Relaxed structures from a DFT study of these cases:
- H in place of one Si atom in the top plane of the Si-terminated CoSi2(111) surface; H sits at the side of the vacancy
- H in place of one Si atom 1.5 Å below the Si-terminated CoSi2(111) surface; H sits at the side of the vacancy
- H in place of one Si atom 4.5 Å below the Si-terminated CoSi2(111) surface; H sits at the side of the vacancy
- H in place of one Si atom 6.1 Å below the Si-terminated CoSi2(111) surface; H sits at the side of the vacancy

They can include metastable forms, forms that only their symmetry keeps from distorting, and reference structures, such as a clean host or a free molecule. Many lattices were held, and may come from another functional. Learned potentials proposed many of the starting structures, and made any amorphous part.

A slab (16 Co, 1 H and 31 Si atoms), relaxed in rev-vdW-DF2 with the first 12 atoms held:
48
Lattice="7.5604 0 0 -3.7802 6.5475 0 0 0 24.3" pbc="T T F"
Si 0 2.183 5.5
Si 3.78 2.183 5.5
Si -1.89 5.456 5.5
Si 1.89 5.456 5.5
Co 1.89 1.091 6.272
Co 5.67 1.091 6.272
Co 0 4.365 6.272
Co 3.78 4.365 6.272
Si 0 0 7.043
Si 3.78 0 7.043
Si -1.89 3.274 7.043
Si 1.89 3.274 7.043
Si 1.894 1.093 8.557
Si 5.669 1.093 8.557
Si 0.001 4.369 8.561
Si 3.782 4.362 8.565
Co 0.001 0.006 9.367
Co 3.781 0.007 9.358
Co -1.885 3.269 9.372
Co 1.887 3.27 9.372
Si 0.002 2.185 10.147
Si 3.782 2.182 10.13
Si -1.884 5.459 10.108
Si 1.887 5.459 10.108
Si 0.003 0.01 11.676
Si 3.783 0 11.662
Si -1.881 3.263 11.68
Si 1.884 3.263 11.679
Co -1.895 5.454 12.42
Co 1.901 5.453 12.418
Co 0.001 2.178 12.489
Co 3.781 2.192 12.46
Si 1.899 1.081 13.205
Si 5.666 1.08 13.207
Si 0.004 4.374 13.199
Si 3.783 4.396 13.213
Si 3.785 2.23 14.731
Si -1.886 5.424 14.728
Si 1.893 5.424 14.729
Si 0.003 2.148 14.788
Co 1.953 1.042 15.502
Co 5.616 1.041 15.505
Co 0.003 4.329 15.493
Co 3.785 4.356 15.532
H 3.779 0.906 15.794
Si 0.004 0.019 16.151
Si 1.895 3.247 16.175
Si 5.672 3.246 16.175

A slab (16 Co, 1 H and 31 Si atoms), relaxed in rev-vdW-DF2 with the first 12 atoms held:
48
Lattice="7.5604 0 0 -3.7802 6.5475 0 0 0 24.3" pbc="T T F"
Si 0 2.183 5.5
Si 3.78 2.183 5.5
Si -1.89 5.456 5.5
Si 1.89 5.456 5.5
Co 1.89 1.091 6.272
Co 5.67 1.091 6.272
Co 0 4.365 6.272
Co 3.78 4.365 6.272
Si 0 0 7.043
Si 3.78 0 7.043
Si -1.89 3.274 7.043
Si 1.89 3.274 7.043
Si 1.892 1.092 8.561
Si 5.671 1.092 8.561
Si 0 4.369 8.56
Si 3.78 4.365 8.565
Co -0.001 0.003 9.366
Co 3.784 0.003 9.357
Co -1.886 3.271 9.369
Co 1.885 3.273 9.368
Si 3.78 2.18 10.122
Si -1.886 5.459 10.109
Si 1.888 5.458 10.125
Si 0.001 2.181 10.152
Si -0.001 0.011 11.674
Si 3.789 0.006 11.66
Si -1.882 3.268 11.679
Si 1.884 3.273 11.681
Co 3.781 2.19 12.437
Co -1.888 5.461 12.419
Co 1.898 5.457 12.444
Co 0.001 2.18 12.486
Si 1.898 1.091 13.213
Si 5.66 1.093 13.24
Si 0.002 4.368 13.207
Si 3.786 4.365 13.228
Si 3.785 2.157 14.749
Si -1.86 5.463 14.707
Si 1.872 5.477 14.748
Si 0 2.179 14.778
Co 1.877 1.083 15.519
Co -0.004 4.364 15.506
Co 3.784 4.379 15.517
Co 5.656 1.1 15.58
Si -1.905 3.299 16.136
Si 1.896 3.29 16.151
Si 3.779 6.529 16.196
H 6.282 0.709 17.048

A slab (16 Co, 1 H and 31 Si atoms), relaxed in rev-vdW-DF2 with the first 12 atoms held:
48
Lattice="7.5604 0 0 -3.7802 6.5475 0 0 0 24.3" pbc="T T F"
Si 0 2.183 5.5
Si 3.78 2.183 5.5
Si -1.89 5.456 5.5
Si 1.89 5.456 5.5
Co 1.89 1.091 6.272
Co 5.67 1.091 6.272
Co 0 4.365 6.272
Co 3.78 4.365 6.272
Si 0 0 7.043
Si 3.78 0 7.043
Si -1.89 3.274 7.043
Si 1.89 3.274 7.043
Si 1.89 1.087 8.553
Si 5.67 1.092 8.569
Si -0.007 4.371 8.552
Si 3.786 4.371 8.552
Co 1.89 3.276 9.338
Co -1.89 3.3 9.388
Co -3.758 6.536 9.39
Co -0.023 6.536 9.39
Si -0.002 2.183 10.081
Si 3.781 2.183 10.081
Si 1.89 5.457 10.093
Si -1.891 5.456 10.23
Si 1.889 3.291 11.64
Si -1.891 3.301 11.695
Si -3.765 6.522 11.694
Si -0.017 6.522 11.693
Co 0.008 2.179 12.378
Co 3.77 2.179 12.378
Co 1.889 5.442 12.4
Co -1.891 5.448 12.661
Si 5.669 1.081 13.122
Si 1.889 1.155 13.127
Si 0.025 4.33 13.212
Si 3.753 4.33 13.212
H -1.89 6.285 14.204
Si 0.002 2.136 14.692
Si 3.775 2.136 14.692
Si 1.888 5.395 14.707
Co 1.888 0.967 15.414
Co 5.669 1.043 15.403
Co -0.006 4.306 15.494
Co 3.782 4.306 15.494
Si 1.888 3.189 16.122
Si 5.668 3.176 16.098
Si 0.056 6.52 16.12
Si 3.721 6.52 16.12

A slab (16 Co, 1 H and 31 Si atoms), relaxed in rev-vdW-DF2 with the first 12 atoms held:
48
Lattice="7.5604 0 0 -3.7802 6.5475 0 0 0 24.3" pbc="T T F"
Si 0 2.183 5.5
Si 3.78 2.183 5.5
Si -1.89 5.456 5.5
Si 1.89 5.456 5.5
Co 1.89 1.091 6.272
Co 5.67 1.091 6.272
Co 0 4.365 6.272
Co 3.78 4.365 6.272
Si 0 0 7.043
Si 3.78 0 7.043
Si -1.89 3.274 7.043
Si 1.89 3.274 7.043
Si 1.89 1.084 8.555
Si 5.669 1.092 8.566
Si -0.009 4.37 8.552
Si 3.786 4.369 8.555
Co 1.887 3.275 9.347
Co -1.891 3.297 9.383
Co -3.762 6.537 9.386
Co -0.021 6.536 9.383
Si -0.004 2.182 10.085
Si 3.782 2.181 10.087
Si 1.888 5.459 10.085
Si -1.891 5.456 10.219
Si -1.894 3.293 11.687
Si 1.875 3.281 11.659
Si -3.765 6.538 11.692
Si -0.019 6.54 11.687
Co -0.001 2.184 12.387
Co 3.761 2.193 12.383
Co 1.887 5.455 12.387
Co -1.891 5.456 12.591
Si 5.655 1.099 13.134
Si 1.89 1.122 13.161
Si 3.753 4.348 13.161
Si 0.014 4.356 13.201
Si -0.013 2.173 14.696
Si 3.753 2.197 14.702
Si 1.89 5.47 14.696
H -2.746 5.946 15.191
Co 1.852 1.002 15.43
Co 5.633 1.111 15.426
Co 3.838 4.441 15.429
Co 0.008 4.359 15.472
Si 3.796 0.005 16.078
Si 1.909 3.262 16.092
Si 5.672 3.255 16.078
Si 7.434 0.071 16.268

A slab (16 Co, 1 H and 31 Si atoms), relaxed in rev-vdW-DF2 with the first 12 atoms held:
48
Lattice="7.5604 0 0 -3.7802 6.5475 0 0 0 24.3" pbc="T T F"
Si 0 2.183 5.5
Si 3.78 2.183 5.5
Si -1.89 5.456 5.5
Si 1.89 5.456 5.5
Co 1.89 1.091 6.272
Co 5.67 1.091 6.272
Co 0 4.365 6.272
Co 3.78 4.365 6.272
Si 0 0 7.043
Si 3.78 0 7.043
Si -1.89 3.274 7.043
Si 1.89 3.274 7.043
Si 1.888 1.081 8.555
Si 5.67 1.091 8.567
Si -0.006 4.368 8.553
Si 3.786 4.371 8.554
Co 1.89 3.273 9.345
Co -1.888 3.301 9.382
Co -3.763 6.536 9.384
Co -0.02 6.531 9.379
Si -0.003 2.182 10.092
Si 3.783 2.178 10.072
Si 1.889 5.459 10.1
Si -1.891 5.461 10.234
Si -1.883 3.309 11.691
Si 1.882 3.278 11.661
Si -3.769 6.539 11.693
Si -0.016 6.531 11.688
Co 0.002 2.199 12.389
Co 3.774 2.193 12.356
Co 1.882 5.438 12.403
Co -1.886 5.463 12.616
Si 5.673 1.089 13.115
Si 1.891 1.123 13.169
Si 3.77 4.353 13.189
Si 0.005 4.355 13.263
Si 3.814 2.171 14.64
Si 0.032 2.168 14.696
Si 1.918 5.401 14.703
Co 1.933 1.026 15.432
Co 5.686 1.043 15.394
Co 3.855 4.346 15.466
Co 0.048 4.305 15.6
Si 3.835 0.014 16.095
Si 1.987 3.195 16.11
Si 5.683 3.166 16.105
Si -3.773 6.536 16.056
H -0.07 5.096 16.995

A slab (16 Co, 1 H and 31 Si atoms), relaxed in rev-vdW-DF2 with the first 12 atoms held:
48
Lattice="7.5604 0 0 -3.7802 6.5475 0 0 0 24.3" pbc="T T F"
Si 0 2.183 5.5
Si 3.78 2.183 5.5
Si -1.89 5.456 5.5
Si 1.89 5.456 5.5
Co 1.89 1.091 6.272
Co 5.67 1.091 6.272
Co 0 4.365 6.272
Co 3.78 4.365 6.272
Si 0 0 7.043
Si 3.78 0 7.043
Si -1.89 3.274 7.043
Si 1.89 3.274 7.043
Si 0 4.386 8.547
Si 1.877 1.069 8.567
Si 5.683 1.069 8.567
Si 3.78 4.383 8.568
Co 3.78 0.004 9.344
Co 1.895 3.257 9.33
Co 5.666 3.258 9.33
Co 3.78 6.533 9.495
Si 0 2.243 10.031
Si 3.78 2.17 10.084
Si -1.862 5.419 10.085
Si 1.862 5.419 10.085
H 0 0.828 11.012
Si 1.897 3.191 11.644
Si 5.663 3.191 11.644
Si 0 6.484 11.654
Co 0 2.007 12.342
Co 3.78 2.108 12.408
Co -1.904 5.38 12.382
Co 1.904 5.38 12.382
Si 0 4.261 13.088
Si 1.895 0.998 13.224
Si 5.665 0.998 13.224
Si 3.78 4.302 13.217
Si 0 2.077 14.677
Si 3.78 2.113 14.715
Si -1.916 5.395 14.708
Si 1.916 5.395 14.708
Co 0 4.284 15.354
Co 1.894 1.022 15.531
Co 5.667 1.022 15.531
Co 3.78 4.289 15.532
Si 0 6.439 16.149
Si 1.859 3.215 16.154
Si 5.701 3.215 16.154
Si 3.78 6.477 16.236

A slab (16 Co, 1 H and 31 Si atoms), relaxed in rev-vdW-DF2 with the first 12 atoms held:
48
Lattice="7.5604 0 0 -3.7802 6.5475 0 0 0 24.3" pbc="T T F"
Si 0 2.183 5.5
Si 3.78 2.183 5.5
Si -1.89 5.456 5.5
Si 1.89 5.456 5.5
Co 1.89 1.091 6.272
Co 5.67 1.091 6.272
Co 0 4.365 6.272
Co 3.78 4.365 6.272
Si 0 0 7.043
Si 3.78 0 7.043
Si -1.89 3.274 7.043
Si 1.89 3.274 7.043
Si 1.876 1.084 8.564
Si 5.68 1.085 8.564
Si -0.007 4.368 8.564
Si 3.778 4.38 8.564
Co 3.774 0.012 9.335
Co 1.895 3.269 9.339
Co 5.655 3.271 9.335
Co 7.559 0 9.442
Si -0.001 2.208 10.051
Si 3.78 2.18 10.083
Si -1.876 5.447 10.09
Si 1.868 5.441 10.051
Si 3.802 0.001 11.647
Si 5.68 3.25 11.646
Si 1.9 3.267 11.657
H 6.825 0.425 12.267
Co 0.015 2.065 12.341
Co 1.996 5.499 12.342
Co 3.788 2.177 12.413
Co -1.867 5.441 12.383
Si 0.042 4.339 13.08
Si 1.91 1.063 13.22
Si 5.623 1.117 13.243
Si 3.812 4.359 13.219
Si 0.008 2.148 14.69
Si 3.756 2.195 14.739
Si -1.91 5.466 14.708
Si 1.922 5.464 14.689
Co 0.011 4.357 15.346
Co 1.892 1.09 15.534
Co 5.667 1.092 15.5
Co 3.781 4.361 15.536
Si -1.856 3.289 16.143
Si 0.003 6.508 16.142
Si 1.861 3.289 16.155
Si 3.779 6.546 16.221

A slab (16 Co, 1 H and 31 Si atoms), relaxed in rev-vdW-DF2 with the first 12 atoms held:
48
Lattice="7.5604 0 0 -3.7802 6.5475 0 0 0 24.3" pbc="T T F"
Si 0 2.183 5.5
Si 3.78 2.183 5.5
Si -1.89 5.456 5.5
Si 1.89 5.456 5.5
Co 1.89 1.091 6.272
Co 5.67 1.091 6.272
Co 0 4.365 6.272
Co 3.78 4.365 6.272
Si 0 0 7.043
Si 3.78 0 7.043
Si -1.89 3.274 7.043
Si 1.89 3.274 7.043
Si 5.686 1.088 8.543
Si 0.011 4.353 8.543
Si 1.909 1.08 8.593
Si 3.771 4.37 8.553
Co -1.891 3.274 9.374
Co 1.898 3.268 9.362
Co -3.772 6.543 9.362
Co 0.06 6.513 9.388
Si -0.006 2.186 10.099
Si 3.783 2.184 10.105
Si -1.89 5.453 10.105
H 1.091 5.916 10.689
Si 0.002 0.044 11.66
Si 3.669 0.064 11.707
Si 1.853 3.25 11.66
Si 5.628 3.298 11.687
Co 1.855 5.477 12.196
Co -0.052 2.212 12.414
Co 3.739 2.204 12.425
Co -1.929 5.482 12.425
Si 5.63 1.093 13.141
Si -0.022 4.398 13.141
Si 3.711 4.405 13.148
Si 1.82 1.132 13.209
Si 1.84 5.485 14.613
Si -0.056 2.215 14.723
Si 3.723 2.217 14.729
Si -1.949 5.488 14.729
Co 5.614 1.103 15.432
Co -0.039 4.408 15.432
Co 3.707 4.407 15.449
Co 1.833 1.124 15.495
Si 3.727 0.031 16.142
Si 7.498 0.032 16.149
Si 1.831 3.311 16.149
Si 5.614 3.306 16.121

A slab (16 Co, 1 H and 31 Si atoms), relaxed in rev-vdW-DF2 with the first 12 atoms held:
48
Lattice="7.5604 0 0 -3.7802 6.5475 0 0 0 24.3" pbc="T T F"
Si 0 2.183 5.5
Si 3.78 2.183 5.5
Si -1.89 5.456 5.5
Si 1.89 5.456 5.5
Co 1.89 1.091 6.272
Co 5.67 1.091 6.272
Co 0 4.365 6.272
Co 3.78 4.365 6.272
Si 0 0 7.043
Si 3.78 0 7.043
Si -1.89 3.274 7.043
Si 1.89 3.274 7.043
Si -0.045 4.341 8.514
Si 1.928 1.114 8.597
Si 5.704 1.1 8.552
Si 3.805 4.391 8.551
Co 0.04 0.023 9.363
Co -1.876 3.283 9.377
Co 1.903 3.367 9.388
Co 0.086 6.515 9.389
H 1.167 5.029 9.465
Si 0.019 2.202 10.108
Si 3.784 2.187 10.089
Si -1.865 5.464 10.108
Si 0.044 0.03 11.659
Si 3.771 0.034 11.684
Si -1.869 3.291 11.693
Si 1.911 3.256 11.684
Co 1.91 5.473 12.245
Co 0.014 2.199 12.423
Co 3.801 2.2 12.411
Co -1.873 5.467 12.424
Si 5.688 1.088 13.148
Si 0.037 4.391 13.148
Si 3.781 4.39 13.147
Si 1.906 1.105 13.184
Si 1.914 5.474 14.62
Si 0.023 2.201 14.727
Si 3.805 2.201 14.719
Si -1.867 5.473 14.727
Co 5.693 1.091 15.443
Co 0.039 4.392 15.443
Co 3.787 4.391 15.443
Co 1.915 1.11 15.479
Si 0.02 0.016 16.143
Si 3.806 0.016 16.141
Si -1.867 3.291 16.123
Si 1.912 3.295 16.141
